Relaxed structures: Fm-3m DyH2(111) on Fm-3m CoSi2(111)

1 cell of DyH2(111) on 1 of CoSi2(111), with [01-1] along [10-1]; the film is strained by +2.7% and +2.7% in the plane and −0.7% along its normal. The learned potential PET-MAD placed the film on the substrate, for up to three pairs of terminations. DFT then relaxed up to 6 Å on each side of the interface, with the rest of the substrate held and the rest of the film rigid, and the same atoms of each slab alone.

The interface (4 Co, 4 Dy, 8 H and 8 Si atoms), relaxed in r2SCAN+rVV10:
24
Lattice="3.7533 0 0 -1.8766 3.2504 0 0 0 35.84" pbc="T T F"
Si -0.005 2.168 6.906
Co 1.873 3.248 7.523
Si 1.873 1.083 8.3
Si 3.75 0.001 9.824
Co 1.87 1.084 10.597
Si -0.003 2.168 11.364
Si 1.881 1.079 12.894
Co 0.004 2.163 13.67
Si -1.869 3.244 14.427
Si 0.01 2.159 15.919
Co -1.867 3.242 16.774
Si 1.885 1.075 17.272
Dy -0.001 2.164 19.261
H 1.876 3.247 19.895
H 1.876 1.08 20.33
H 0.001 2.161 21.49
Dy 1.881 3.242 22.13
H 1.878 1.077 22.856
H 1.875 3.243 24.346
Dy 1.878 1.076 25.07
H -0.001 2.159 25.814
H 1.874 1.072 27.367
Dy 0.002 2.159 28.002
H 1.872 3.248 28.903

The strained slab of Fm-3m DyH2(111) alone (4 Dy and 8 H atoms), relaxed in r2SCAN+rVV10:
12
Lattice="3.7533 0 0 -1.8766 3.2504 0 0 0 24" pbc="T T F"
H 1.872 1.065 6.767
Dy -0.002 2.147 7.68
H 1.873 3.231 8.25
H -0.007 2.15 9.828
Dy 1.867 3.235 10.523
H 1.87 1.067 11.269
H 1.863 3.237 12.762
Dy 1.866 1.07 13.486
H -0.013 2.153 14.23
H 1.863 1.066 15.783
Dy -0.01 2.153 16.418
H 1.86 3.242 17.32
